Relaxed structures from a DFT study of a C vacancy near the interface of SiO2 on 4H-SiC(11-20)

They can include metastable forms and reference structures, such as a clean host or a free molecule. Learned potentials proposed many of the starting structures, and made any amorphous part.

A periodic cell (C79H4O57Si106, charge -2), relaxed in r2SCAN:
246
Lattice="10.6618 0 0 0 10.0772 0 0.455 0.5969 26.1351" pbc="T T T"
C 8.145 2.131 0.535
C 2.845 2.066 0.616
C 6.54 9.515 0.604
Si 8.237 0.215 0.693
Si 4.619 5.175 0.736
C 4.659 7.058 0.661
Si 6.425 7.626 0.686
Si 1.143 7.92 0.711
Si 2.816 0.146 0.782
Si 1.03 2.601 0.797
Si 6.367 2.721 0.797
C 0.955 4.502 0.779
C 6.388 4.591 0.843
Si 9.973 5.379 0.823
C 10.038 7.229 0.773
C 1.263 9.638 1.461
Si 5.556 0.134 2.181
Si 3.705 2.625 2.212
Si 9.033 2.789 2.167
Si 3.769 7.685 2.223
C 3.866 9.568 2.205
C 5.497 2.028 2.276
C 0.099 2.155 2.305
C 3.719 4.523 2.253
C 9.06 4.672 2.311
Si 1.95 5.202 2.256
Si 7.288 5.251 2.336
C 2.026 7.043 2.279
C 7.323 7.129 2.262
Si 9.112 7.814 2.257
C 9.008 9.693 2.273
Si 0.073 0.308 2.473
C 2.747 1.943 3.738
C 8.149 2.111 3.746
Si 2.732 9.966 3.66
Si 8.131 0.21 3.788
Si 1.024 2.718 3.811
Si 6.371 2.691 3.795
C 1.071 4.596 3.821
C 6.378 4.579 3.832
Si 4.602 5.191 3.785
Si 9.99 5.291 3.817
C 4.649 7.084 3.789
C 10.049 7.237 3.803
Si 6.408 7.74 3.778
Si 1.304 7.826 3.785
C 6.396 9.62 3.768
Si 0.114 0.226 5.157
Si 5.469 0.164 5.285
C 5.473 2.056 5.323
Si 3.675 2.627 5.272
Si 9.038 2.737 5.297
C 3.711 4.536 5.318
C 9.055 4.629 5.336
Si 1.955 5.211 5.337
Si 7.277 5.231 5.337
C 7.303 7.122 5.322
Si 3.751 7.717 5.324
Si 9.082 7.78 5.313
C 3.722 9.595 5.308
C 9.004 9.655 5.332
C 0.13 2.124 5.352
C 1.996 7.077 5.379
Si 2.808 0.158 6.805
Si 8.139 0.192 6.844
C 2.804 2.055 6.844
C 8.138 2.089 6.848
Si 6.361 2.693 6.849
Si 4.604 5.193 6.844
Si 1.065 7.748 6.839
Si 6.397 7.738 6.844
C 1.029 9.633 6.794
Si 1.03 2.701 6.863
C 1.05 4.587 6.883
C 6.381 4.58 6.873
Si 9.943 5.233 6.861
C 4.634 7.087 6.861
C 9.95 7.127 6.866
C 6.368 9.625 6.852
Si 0.149 10.257 8.344
C 5.471 2.07 8.402
C 10.802 2.073 8.413
Si 3.692 2.686 8.366
Si 9.03 2.703 8.38
C 3.709 4.576 8.396
C 9.045 4.591 8.401
Si 1.937 5.222 8.396
Si 7.269 5.217 8.393
C 1.943 7.118 8.403
C 7.282 7.112 8.393
Si 3.72 7.728 8.367
Si 9.054 7.745 8.383
C 3.695 9.616 8.38
C 9.032 9.632 8.389
Si 5.469 10.25 8.371
C 2.801 2.063 9.91
C 8.133 2.076 9.932
Si 1.027 2.696 9.944
Si 6.357 2.694 9.933
C 1.047 4.586 9.95
C 6.377 4.583 9.942
Si 4.601 5.209 9.92
Si 9.935 5.22 9.921
C 4.611 7.103 9.908
C 9.943 7.115 9.931
Si 1.052 7.741 9.922
Si 6.385 7.736 9.91
C 1.025 9.631 9.922
C 6.36 9.626 9.926
Si 2.803 10.246 9.905
Si 8.14 10.257 9.913
Si 3.679 2.686 11.432
Si 3.719 7.72 11.424
C 5.456 2.074 11.489
C 10.784 2.089 11.519
Si 9.015 2.7 11.462
C 3.709 4.569 11.467
C 9.048 4.588 11.465
Si 1.943 5.218 11.475
Si 7.271 5.215 11.464
C 1.943 7.112 11.466
C 7.295 7.112 11.45
Si 9.066 7.744 11.457
C 3.689 9.61 11.46
C 9.019 9.631 11.461
Si 5.455 10.258 11.452
Si 10.795 10.266 11.461
C 2.745 2.042 12.921
C 4.66 7.043 12.905
C 8.095 2.056 13.005
Si 6.34 2.695 13.04
C 6.389 4.578 13.028
Si 4.607 5.166 13.004
Si 9.959 5.238 12.974
C 9.963 7.121 13.013
Si 6.395 7.746 12.951
Si 1.083 7.751 13.008
C 1.007 9.628 13.01
C 6.315 9.637 12.994
Si 2.774 10.239 12.986
Si 8.095 10.235 12.988
Si 1.027 2.732 13.063
C 1.091 4.629 13.057
Si 3.574 2.602 14.441
Si 3.86 7.688 14.394
Si 8.982 2.738 14.451
C 9.043 4.618 14.49
Si 7.289 5.306 14.504
C 2.08 7.214 14.537
C 7.268 7.166 14.505
Si 9.028 7.709 14.531
C 3.726 9.529 14.484
C 8.996 9.565 14.474
Si 10.706 10.225 14.509
C 5.362 2.048 14.572
C 10.727 2.044 14.595
C 3.731 4.505 14.596
Si 1.998 5.332 14.601
Si 5.454 10.229 14.578
H 8.506 9.944 15.379
H 2.881 2.091 15.639
O 4.756 7.267 15.735
O 0.968 5.064 15.835
O 3.067 9.482 15.817
O 6.2 9.473 15.839
O 5.475 2.7 15.891
O 6.433 5.014 15.871
Si 10.021 5.32 15.922
O 9.704 6.931 15.865
O 0.569 9.477 15.867
O 8.459 2.347 15.979
O 0.346 2.432 16.01
Si 4.985 4.291 16
Si 6.292 7.824 15.962
Si 1.788 8.412 15.963
Si 9.693 2.809 16.959
O 9.611 4.432 17.23
O 1.638 7.61 17.348
O 4.332 4.617 17.431
O 6.918 7.479 17.418
O 9.69 2.075 18.363
Si 7.097 8.111 18.909
Si 4.505 4.274 18.996
Si 1.677 7.776 18.953
O 8.539 8.86 18.989
O 5.792 9.054 19.118
O 3.248 8.035 19.239
O 3.934 2.812 19.286
O 6.076 4.286 19.346
O 0.559 8.882 19.353
O 3.668 10.432 19.623
O 1.351 6.44 19.814
Si 9.301 2.098 19.933
O 3.705 5.322 19.903
Si 4.358 9.02 19.866
Si 9.769 9.174 20.023
O 7.745 2.443 20.133
O 7.075 7.035 20.097
Si 3.262 1.741 20.266
O 1.671 1.984 20.269
O 9.65 0.634 20.468
Si 6.838 3.67 20.641
O 10.137 3.182 20.78
Si 2.419 5.705 20.807
O 7.677 4.863 21.311
Si 0.967 2.963 21.353
O 1.717 4.393 21.41
O 9.64 8.346 21.388
O 4.571 8.642 21.415
Si 7.034 6.323 21.553
O 5.768 3.211 21.727
O 3.695 1.771 21.815
O 2.929 6.659 22.014
O 5.509 6.286 22.096
Si 4.342 7.374 22.41
Si 4.98 2.193 22.691
O 7.888 7.049 22.688
O 1.026 2.27 22.811
Si 8.866 8.318 22.815
O 5.893 0.918 22.99
O 7.997 9.639 23.095
Si 7.194 0.689 23.933
O 8.061 2.061 23.941
O 4.426 7.918 23.913
O 9.913 8.069 23.984
O 4.553 2.896 24.054
O 10.079 3.74 24.065
Si 0.889 3.087 24.212
O 2.256 3.975 24.355
O 7.642 4.586 24.443
Si 8.674 3.315 24.784
Si 3.663 3.641 25.176
Si 10.311 8.852 25.349
O 1.143 9.352 25.291
Si 4.003 8.323 25.438
O 6.513 10.438 25.381
O 4.371 5.065 25.546
Si 7.829 5.79 25.548
O 7.527 7.41 25.487
O 9.345 10.175 25.503
O 3.802 9.954 25.596
O 0.798 2.375 25.657
O 9.431 5.606 25.725
H 6.052 2.889 25.761
O 2.625 7.593 25.829
H 1.926 5.526 26.052

A periodic cell (C79H4O57Si106, net moment 2 μB), relaxed in r2SCAN:
246
Lattice="10.6618 0 0 0 10.0772 0 0.455 0.5969 26.1351" pbc="T T T"
C 8.147 2.12 0.537
C 2.858 2.078 0.604
Si 1.126 7.873 0.642
C 6.519 9.515 0.612
Si 2.845 0.172 0.71
Si 8.226 0.215 0.69
Si 4.617 5.188 0.721
C 4.641 7.075 0.666
Si 6.414 7.622 0.679
Si 1.042 2.601 0.777
Si 6.37 2.724 0.78
C 0.947 4.5 0.776
C 6.379 4.593 0.829
Si 9.955 5.358 0.807
C 10.029 7.208 0.756
C 1.257 9.603 1.323
Si 5.544 0.152 2.172
Si 3.725 2.664 2.187
Si 9.034 2.762 2.158
C 3.712 4.552 2.244
Si 1.939 5.199 2.243
Si 3.753 7.697 2.224
Si 9.094 7.785 2.235
C 3.805 9.598 2.21
C 5.497 2.04 2.269
C 0.126 2.113 2.305
C 9.055 4.644 2.299
Si 7.281 5.239 2.322
C 1.999 7.074 2.267
C 7.315 7.12 2.254
C 9.037 9.672 2.271
Si 0.096 0.268 2.457
Si 2.914 0.099 3.738
C 2.795 2.013 3.745
C 8.152 2.102 3.739
Si 8.134 0.208 3.779
Si 1.038 2.723 3.807
Si 6.373 2.697 3.793
C 1.065 4.598 3.814
C 6.375 4.583 3.825
Si 4.602 5.203 3.782
Si 9.958 5.242 3.815
C 4.638 7.099 3.778
C 9.995 7.183 3.798
Si 1.169 7.639 3.784
Si 6.408 7.737 3.774
C 6.391 9.622 3.753
Si 0.101 0.234 5.255
Si 5.501 0.178 5.297
C 0.146 2.111 5.339
C 5.484 2.067 5.325
Si 3.703 2.672 5.302
Si 9.03 2.727 5.3
C 3.714 4.566 5.32
C 9.049 4.614 5.338
Si 1.95 5.205 5.343
Si 7.268 5.227 5.342
C 7.29 7.12 5.319
Si 3.75 7.719 5.316
Si 9.062 7.759 5.327
C 3.729 9.607 5.319
C 9.015 9.644 5.317
C 1.975 7.103 5.36
Si 2.818 0.179 6.836
C 2.813 2.07 6.843
C 8.146 2.087 6.845
C 1.038 9.635 6.791
C 6.374 9.628 6.848
Si 8.144 0.194 6.857
Si 1.04 2.708 6.877
Si 6.368 2.701 6.864
C 1.049 4.594 6.877
C 6.38 4.588 6.874
Si 4.606 5.208 6.86
Si 9.936 5.23 6.872
C 4.62 7.103 6.852
C 9.943 7.125 6.862
Si 1.053 7.745 6.858
Si 6.392 7.738 6.852
C 0.146 2.081 8.409
C 5.477 2.076 8.402
Si 3.7 2.698 8.385
Si 9.032 2.708 8.393
C 3.71 4.586 8.397
C 9.044 4.595 8.401
Si 1.938 5.225 8.41
Si 7.268 5.222 8.406
C 1.94 7.124 8.396
C 7.276 7.117 8.39
Si 3.719 7.736 8.379
Si 9.049 7.745 8.396
C 3.699 9.624 8.379
C 9.035 9.635 8.386
Si 0.146 10.267 8.37
Si 5.477 10.259 8.386
C 2.805 2.071 9.911
C 8.137 2.081 9.932
Si 6.361 2.701 9.947
C 1.048 4.592 9.948
C 6.378 4.589 9.943
Si 4.603 5.217 9.935
Si 9.935 5.224 9.934
C 4.609 7.111 9.906
C 9.942 7.119 9.93
Si 1.05 7.745 9.933
Si 6.385 7.741 9.922
C 1.029 9.636 9.918
C 6.362 9.631 9.925
Si 2.808 10.255 9.92
Si 8.14 10.263 9.926
Si 1.031 2.704 9.958
Si 3.684 2.693 11.444
C 7.295 7.118 11.45
Si 3.719 7.726 11.434
C 5.46 2.08 11.49
C 10.788 2.094 11.517
Si 9.018 2.706 11.474
C 3.711 4.575 11.469
C 9.05 4.593 11.466
Si 1.944 5.224 11.486
Si 7.272 5.221 11.476
C 1.943 7.119 11.464
Si 9.065 7.749 11.469
C 3.691 9.617 11.46
C 9.021 9.636 11.461
Si 5.457 10.265 11.464
Si 10.796 10.273 11.472
C 2.748 2.048 12.922
C 4.66 7.049 12.905
C 8.098 2.061 13.007
C 6.39 4.584 13.03
Si 4.609 5.172 13.015
Si 9.96 5.244 12.985
C 9.964 7.127 13.014
Si 1.083 7.757 13.017
Si 6.395 7.752 12.96
C 1.009 9.633 13.009
C 6.317 9.643 12.996
Si 2.775 10.246 12.996
Si 8.095 10.241 12.997
Si 1.031 2.738 13.072
Si 6.344 2.702 13.051
C 1.092 4.635 13.057
Si 3.577 2.607 14.45
Si 3.86 7.693 14.4
Si 8.986 2.743 14.46
C 9.044 4.623 14.493
Si 7.292 5.311 14.513
C 2.081 7.219 14.537
C 7.27 7.171 14.506
Si 9.029 7.714 14.541
C 3.727 9.534 14.488
C 8.998 9.57 14.477
Si 10.707 10.231 14.517
C 10.732 2.05 14.597
C 5.366 2.053 14.577
C 3.733 4.511 14.598
Si 2.001 5.338 14.609
Si 5.456 10.235 14.589
H 8.508 9.95 15.382
H 2.877 2.091 15.641
O 4.757 7.268 15.733
O 0.969 5.067 15.836
O 3.069 9.484 15.818
O 6.203 9.473 15.841
O 5.473 2.705 15.894
O 6.434 5.018 15.874
Si 10.024 5.324 15.932
O 9.707 6.935 15.867
O 0.572 9.48 15.868
O 8.467 2.347 15.983
O 0.354 2.439 16.005
Si 4.985 4.297 16.008
Si 6.291 7.825 15.968
Si 1.789 8.415 15.97
Si 9.703 2.809 16.963
O 9.614 4.431 17.235
O 1.642 7.606 17.349
O 4.327 4.623 17.434
O 6.918 7.474 17.419
O 9.717 2.068 18.363
Si 7.098 8.114 18.905
Si 4.503 4.26 18.995
Si 1.681 7.763 18.956
O 8.543 8.858 18.978
O 5.792 9.055 19.113
O 3.257 8.002 19.245
O 3.969 2.778 19.264
O 6.072 4.298 19.351
O 0.568 8.874 19.359
O 3.637 10.405 19.635
O 1.344 6.43 19.82
Si 9.305 2.086 19.925
O 3.683 5.275 19.921
Si 4.357 9.005 19.858
Si 9.772 9.169 20.009
O 7.748 2.435 20.105
O 7.08 7.045 20.103
Si 3.264 1.734 20.246
O 1.677 2.008 20.254
O 9.651 0.625 20.472
Si 6.851 3.664 20.622
O 10.126 3.166 20.797
Si 2.404 5.692 20.814
Si 0.963 2.963 21.346
O 7.692 4.853 21.303
O 9.627 8.337 21.377
O 4.585 8.63 21.411
O 1.689 4.4 21.451
Si 7.039 6.307 21.539
O 5.806 3.193 21.733
O 3.694 1.783 21.802
O 2.93 6.648 22.021
O 5.515 6.26 22.092
Si 4.351 7.354 22.383
Si 4.981 2.191 22.668
O 7.881 7.025 22.699
O 1.031 2.252 22.809
Si 8.853 8.299 22.791
O 5.865 0.901 23.011
O 7.986 9.614 23.116
Si 7.177 0.672 23.922
O 8.056 2.036 23.95
O 4.448 7.896 23.902
O 4.554 2.9 24.041
O 9.904 8.053 23.971
O 10.082 3.723 24.086
Si 0.89 3.063 24.197
O 2.24 3.977 24.372
O 7.631 4.566 24.44
Si 8.667 3.299 24.762
Si 3.668 3.657 25.14
Si 10.273 8.835 25.327
O 1.112 9.359 25.291
Si 4.018 8.314 25.4
O 6.511 10.44 25.396
O 4.361 5.079 25.541
Si 7.817 5.787 25.521
O 7.514 7.41 25.488
O 9.325 10.159 25.515
O 3.826 9.952 25.566
O 0.815 2.349 25.659
O 9.418 5.602 25.712
H 6.055 2.877 25.752
O 2.63 7.587 25.797
H 1.913 5.508 26.038

A periodic cell (C79H4O57Si106, charge -2), relaxed in r2SCAN:
246
Lattice="10.6618 0 0 0 10.0772 0 0.455 0.5969 26.1351" pbc="T T T"
C 8.133 2.123 0.523
C 2.855 2.133 0.616
Si 1.09 7.896 0.639
C 6.482 9.538 0.629
Si 2.82 0.204 0.74
Si 8.199 0.207 0.691
Si 4.588 5.248 0.746
C 4.603 7.129 0.708
Si 6.373 7.648 0.707
Si 1.044 2.661 0.794
Si 6.357 2.739 0.791
C 0.94 4.556 0.798
C 6.348 4.611 0.841
Si 9.933 5.372 0.822
C 9.989 7.218 0.756
C 1.207 9.644 1.159
Si 5.49 0.177 2.212
Si 0.085 0.278 2.208
Si 3.736 2.744 2.205
Si 9.032 2.757 2.155
C 3.69 4.631 2.25
Si 9.061 7.772 2.25
C 0.131 2.128 2.293
C 5.497 2.07 2.278
C 9.03 4.622 2.29
Si 7.266 5.245 2.332
Si 1.901 5.293 2.292
C 7.28 7.126 2.255
Si 3.67 7.776 2.285
C 3.729 9.674 2.288
C 9.022 9.668 2.255
C 1.899 7.187 2.35
C 8.161 2.091 3.734
Si 8.168 0.195 3.787
C 2.869 2.165 3.753
Si 1.063 2.726 3.808
Si 6.387 2.7 3.8
C 1.041 4.604 3.824
C 6.368 4.59 3.834
Si 4.594 5.238 3.793
Si 9.921 5.207 3.819
C 4.618 7.128 3.793
C 9.873 7.068 3.798
Si 6.389 7.75 3.785
C 6.406 9.631 3.757
Si 2.783 0.285 3.855
Si 0.942 7.783 3.9
Si 0.42 10.044 5.082
Si 5.522 0.173 5.305
C 0.197 2.009 5.293
C 5.511 2.068 5.336
Si 3.741 2.715 5.301
Si 9.088 2.66 5.287
C 3.728 4.594 5.34
C 9.05 4.557 5.35
Si 1.947 5.215 5.339
Si 7.279 5.21 5.346
C 7.271 7.106 5.334
Si 3.722 7.746 5.318
Si 9.044 7.744 5.314
C 3.771 9.629 5.34
C 9.1 9.622 5.282
C 1.961 7.088 5.371
Si 2.86 0.162 6.842
Si 8.218 0.165 6.813
C 2.845 2.059 6.842
C 8.179 2.058 6.845
Si 1.057 2.652 6.829
C 1.105 9.589 6.838
Si 6.403 2.684 6.858
C 1.059 4.555 6.875
C 6.391 4.575 6.884
Si 4.617 5.218 6.86
Si 9.95 5.2 6.857
C 4.622 7.11 6.863
C 9.952 7.099 6.86
Si 1.076 7.718 6.867
Si 6.395 7.736 6.852
C 6.426 9.621 6.85
Si 0.184 10.236 8.346
C 0.17 2.052 8.402
C 5.504 2.059 8.405
Si 3.723 2.68 8.371
Si 9.06 2.681 8.377
C 3.729 4.568 8.403
C 9.06 4.571 8.404
Si 1.951 5.194 8.397
Si 7.287 5.206 8.399
C 1.959 7.087 8.418
C 7.292 7.1 8.395
Si 3.732 7.724 8.382
Si 9.069 7.723 8.381
C 3.742 9.611 8.401
C 9.072 9.609 8.382
Si 5.518 10.241 8.377
C 2.827 2.052 9.912
C 8.161 2.058 9.93
Si 1.051 2.678 9.937
Si 6.384 2.681 9.937
C 6.397 4.57 9.947
Si 4.62 5.198 9.927
Si 9.953 5.201 9.922
C 4.63 7.092 9.915
C 9.96 7.096 9.932
Si 1.071 7.723 9.928
Si 6.405 7.723 9.915
C 1.056 9.615 9.925
C 6.394 9.612 9.931
Si 2.835 10.236 9.915
Si 8.172 10.239 9.906
C 1.064 4.565 9.951
Si 3.702 2.673 11.434
Si 3.737 7.707 11.429
C 5.479 2.06 11.492
C 10.807 2.072 11.516
Si 9.038 2.683 11.461
C 3.728 4.555 11.471
C 9.068 4.572 11.467
Si 1.961 5.202 11.476
Si 7.291 5.201 11.468
C 1.962 7.097 11.472
C 7.314 7.098 11.454
Si 9.085 7.728 11.458
C 3.715 9.597 11.469
C 9.045 9.615 11.46
Si 5.481 10.245 11.454
Si 10.82 10.25 11.461
C 2.766 2.028 12.922
C 4.678 7.029 12.908
C 8.116 2.041 13.004
Si 6.361 2.681 13.043
C 6.407 4.564 13.031
Si 4.626 5.152 13.006
Si 9.977 5.223 12.975
C 9.982 7.106 13.015
Si 1.101 7.737 13.012
Si 6.413 7.732 12.952
C 1.029 9.613 13.012
C 6.337 9.623 12.996
Si 2.795 10.226 12.991
Si 8.117 10.22 12.985
Si 1.048 2.717 13.061
C 1.109 4.615 13.058
Si 3.593 2.588 14.441
Si 9.001 2.724 14.45
Si 3.876 7.674 14.395
C 9.06 4.604 14.491
Si 7.306 5.291 14.507
C 2.096 7.2 14.541
C 7.286 7.151 14.505
Si 9.046 7.695 14.532
C 3.745 9.515 14.489
C 9.016 9.55 14.473
Si 10.725 10.212 14.507
C 5.381 2.035 14.576
C 10.746 2.031 14.593
C 3.748 4.492 14.594
Si 2.015 5.318 14.601
Si 5.474 10.216 14.58
H 8.525 9.931 15.376
H 2.898 2.077 15.639
O 4.77 7.251 15.734
O 0.985 5.05 15.836
O 3.087 9.466 15.823
O 6.219 9.457 15.84
O 5.488 2.688 15.896
O 6.448 5 15.873
Si 10.039 5.306 15.923
O 9.72 6.916 15.867
O 0.589 9.472 15.867
O 8.477 2.332 15.977
O 0.364 2.417 16.009
Si 4.997 4.281 15.998
Si 6.304 7.808 15.956
Si 1.803 8.402 15.964
Si 9.71 2.794 16.957
O 9.629 4.416 17.231
O 4.326 4.617 17.419
O 6.919 7.455 17.412
O 1.634 7.609 17.352
O 9.705 2.059 18.362
Si 7.062 8.095 18.899
Si 4.478 4.303 18.991
Si 1.635 7.791 18.954
O 8.491 8.861 18.996
O 5.753 9.03 19.093
O 3.86 2.868 19.309
O 6.048 4.286 19.339
O 3.187 8.093 19.27
O 0.501 8.882 19.345
O 3.721 10.479 19.644
O 1.316 6.449 19.808
Si 9.292 2.098 19.925
O 3.696 5.387 19.875
Si 4.34 9.035 19.876
Si 9.72 9.174 20.027
O 7.737 2.457 20.103
O 7.018 7.013 20.079
Si 3.242 1.763 20.285
O 1.641 1.946 20.286
O 9.612 0.634 20.478
Si 6.821 3.669 20.625
O 10.124 3.184 20.776
Si 2.4 5.724 20.789
Si 0.955 2.966 21.345
O 7.642 4.866 21.313
O 1.727 4.385 21.366
O 9.58 8.34 21.388
O 4.565 8.64 21.421
Si 6.961 6.312 21.537
O 5.757 3.193 21.707
O 3.655 1.808 21.839
O 2.882 6.678 22.01
O 5.437 6.254 22.082
Si 4.303 7.375 22.413
Si 4.951 2.224 22.7
O 7.767 7.083 22.671
O 1.019 2.312 22.819
Si 8.778 8.321 22.798
O 5.842 0.94 23.025
O 7.955 9.668 23.085
Si 7.163 0.713 23.939
O 8.04 2.079 23.933
O 4.402 7.921 23.918
O 4.54 2.973 24.044
O 9.776 8 23.986
O 10.052 3.773 24.05
Si 0.876 3.152 24.201
O 2.239 4.051 24.346
O 7.606 4.599 24.442
Si 8.652 3.335 24.774
O 1.082 9.225 25.136
Si 3.651 3.718 25.166
Si 10.235 8.805 25.314
Si 4 8.356 25.442
O 6.498 10.465 25.395
O 4.349 5.141 25.546
Si 7.784 5.807 25.547
O 7.456 7.425 25.499
O 9.299 10.148 25.506
O 3.842 9.993 25.581
O 0.8 2.454 25.65
O 9.386 5.609 25.724
H 6.037 2.898 25.762
O 2.637 7.596 25.852
H 1.908 5.573 26.066

A periodic cell (C79H4O57Si106, charge -3, net moment 1 μB), relaxed in r2SCAN:
246
Lattice="10.6618 0 0 0 10.0772 0 0.455 0.5969 26.1351" pbc="T T T"
C 8.098 2.126 0.524
Si 2.81 0.13 0.614
C 2.813 2.07 0.577
C 1.075 9.532 0.639
C 6.445 9.524 0.642
Si 8.157 0.217 0.745
Si 4.575 5.179 0.739
C 4.581 7.064 0.654
C 10.065 7.236 0.725
Si 6.364 7.63 0.681
Si 1.012 2.653 0.768
Si 6.318 2.718 0.794
C 0.939 4.538 0.755
C 6.345 4.594 0.832
Si 9.934 5.369 0.792
Si 1.195 7.687 0.882
Si 9.023 2.762 2.142
Si 5.393 0.133 2.193
Si 0.268 0.229 2.174
C 0.097 2.118 2.236
Si 3.656 2.617 2.224
C 3.688 4.52 2.244
C 7.302 7.126 2.231
Si 3.723 7.725 2.246
Si 9.099 7.809 2.25
C 3.631 9.59 2.173
C 9.088 9.687 2.247
C 5.445 2.025 2.267
C 9.037 4.657 2.277
Si 1.922 5.149 2.282
Si 7.262 5.244 2.326
C 2.015 6.986 2.325
C 2.717 2.008 3.737
C 8.135 2.109 3.723
C 6.365 9.623 3.728
Si 2.207 10.009 3.726
Si 8.162 0.21 3.764
Si 0.996 2.694 3.799
Si 6.342 2.678 3.789
C 1.021 4.579 3.819
C 6.354 4.577 3.818
Si 4.573 5.193 3.787
Si 9.945 5.266 3.811
C 4.618 7.097 3.777
C 9.997 7.183 3.783
Si 6.385 7.746 3.769
Si 1.215 7.788 3.825
Si 0.267 0.229 5.308
Si 5.401 0.155 5.265
C 5.446 2.051 5.311
Si 3.643 2.631 5.26
Si 9.019 2.725 5.302
C 3.691 4.543 5.317
C 9.027 4.617 5.328
Si 1.927 5.192 5.349
Si 7.254 5.23 5.334
C 7.283 7.125 5.307
Si 3.704 7.738 5.324
Si 9.072 7.774 5.306
C 3.632 9.592 5.301
C 9.072 9.656 5.293
C 0.108 2.129 5.362
C 1.96 7.05 5.391
Si 8.148 0.182 6.82
C 2.786 2.053 6.846
C 8.118 2.079 6.84
Si 6.337 2.683 6.843
Si 4.582 5.199 6.845
Si 6.376 7.741 6.837
C 6.358 9.625 6.819
Si 2.804 10.227 6.836
Si 1.012 2.699 6.875
C 1.031 4.579 6.892
C 6.36 4.576 6.864
Si 9.923 5.224 6.86
C 4.61 7.09 6.853
C 9.931 7.119 6.86
Si 1.05 7.738 6.869
C 1.03 9.619 6.922
C 5.458 2.064 8.396
C 10.786 2.068 8.425
Si 3.678 2.679 8.369
Si 9.015 2.696 8.381
C 3.696 4.571 8.397
C 9.028 4.585 8.396
Si 1.926 5.216 8.405
Si 7.254 5.215 8.39
C 1.933 7.107 8.417
C 7.263 7.109 8.384
Si 3.711 7.729 8.377
Si 9.035 7.742 8.383
C 3.7 9.614 8.397
C 9.016 9.628 8.389
Si 5.468 10.244 8.367
Si 10.796 10.251 8.414
C 2.789 2.055 9.916
C 8.12 2.071 9.932
Si 6.343 2.69 9.931
C 6.37 4.577 9.936
Si 4.593 5.203 9.922
Si 9.922 5.216 9.92
C 4.604 7.096 9.911
C 9.933 7.11 9.929
Si 1.047 7.738 9.937
Si 6.375 7.734 9.909
C 6.352 9.623 9.928
Si 2.8 10.233 9.923
Si 8.13 10.251 9.918
Si 1.016 2.691 9.954
C 1.035 4.58 9.956
C 1.021 9.625 9.963
Si 3.674 2.681 11.435
C 7.287 7.104 11.444
Si 3.711 7.719 11.426
C 5.447 2.071 11.488
C 10.775 2.084 11.529
Si 9.005 2.693 11.464
C 3.703 4.564 11.468
C 9.041 4.582 11.464
Si 1.938 5.215 11.481
Si 7.263 5.212 11.457
C 1.936 7.105 11.477
Si 9.053 7.745 11.46
C 3.683 9.603 11.476
C 9.016 9.628 11.463
Si 5.445 10.256 11.471
Si 10.788 10.262 11.482
C 2.739 2.038 12.928
C 4.66 7.042 12.909
Si 6.405 7.745 12.949
C 8.082 2.045 13.004
Si 6.326 2.685 13.042
C 6.383 4.571 13.024
Si 4.603 5.165 13.001
Si 9.956 5.233 12.97
C 9.96 7.116 13.013
Si 1.08 7.749 13.014
C 1.008 9.624 13.029
C 6.321 9.627 13.001
Si 2.784 10.236 13.007
Si 8.094 10.216 12.992
Si 1.022 2.728 13.068
C 1.089 4.625 13.063
Si 3.573 2.596 14.442
Si 8.972 2.731 14.44
Si 3.864 7.686 14.4
C 9.042 4.612 14.487
Si 7.289 5.299 14.495
C 2.081 7.209 14.545
C 7.269 7.156 14.509
Si 9.024 7.707 14.525
C 3.727 9.527 14.505
C 8.999 9.562 14.487
Si 10.707 10.217 14.52
C 5.355 2.034 14.567
C 10.719 2.037 14.598
C 3.729 4.502 14.599
Si 1.998 5.329 14.599
Si 5.451 10.228 14.573
H 8.508 9.941 15.39
H 2.872 2.099 15.643
O 4.764 7.256 15.744
O 0.967 5.059 15.838
O 6.204 9.463 15.845
O 5.466 2.695 15.904
O 6.441 5.006 15.869
Si 10.02 5.317 15.912
O 9.704 6.926 15.865
O 0.573 9.475 15.887
O 3.078 9.455 15.857
O 8.446 2.349 15.974
O 0.337 2.429 16.015
Si 4.991 4.285 15.986
Si 6.3 7.82 15.96
Si 1.789 8.405 15.964
Si 9.679 2.813 16.942
O 9.607 4.433 17.231
O 4.359 4.623 17.432
O 6.938 7.479 17.429
O 1.642 7.597 17.356
O 9.664 2.07 18.348
Si 1.718 7.788 18.947
Si 7.158 8.114 18.908
Si 4.552 4.281 18.985
O 8.596 8.878 18.98
O 3.294 8.041 19.225
O 5.851 9.049 19.15
O 3.984 2.821 19.298
O 6.119 4.305 19.36
O 0.619 8.911 19.364
O 3.72 10.436 19.619
O 1.393 6.465 19.835
Si 9.314 2.113 19.917
O 3.753 5.332 19.893
Si 4.402 9.02 19.861
Si 9.822 9.204 20.013
O 7.192 7.063 20.128
O 7.762 2.442 20.169
Si 3.304 1.742 20.259
O 1.71 1.977 20.258
O 9.69 0.661 20.469
O 10.174 3.209 20.727
Si 6.867 3.686 20.66
Si 2.468 5.704 20.793
Si 0.992 2.971 21.318
O 7.736 4.86 21.326
O 1.758 4.391 21.383
O 9.705 8.391 21.39
O 4.592 8.643 21.417
Si 7.157 6.342 21.579
O 5.788 3.24 21.746
O 3.726 1.767 21.811
O 3.005 6.621 22.016
O 5.629 6.333 22.119
Si 4.405 7.362 22.397
Si 5.002 2.203 22.694
O 8.066 7.018 22.718
O 1.01 2.3 22.788
Si 8.965 8.355 22.831
O 5.92 0.931 22.994
O 7.996 9.604 23.116
O 8.087 2.051 23.917
O 4.437 7.87 23.91
Si 7.213 0.681 23.951
O 4.534 2.913 24.039
O 10.04 3.779 24.025
O 10.1 8.248 23.965
Si 0.859 3.143 24.173
O 2.238 4.015 24.316
O 7.601 4.578 24.435
Si 8.652 3.318 24.772
Si 3.637 3.661 25.154
Si 3.989 8.346 25.396
Si 10.321 8.984 25.395
O 1.007 9.918 25.372
O 3.901 9.984 25.438
O 6.51 10.48 25.394
O 4.329 5.09 25.531
Si 7.776 5.793 25.536
O 7.475 7.418 25.471
O 9.175 10.132 25.529
O 0.748 2.462 25.626
H 6.011 2.903 25.748
O 9.388 5.637 25.688
O 2.499 7.736 25.689
H 1.927 5.56 26.039
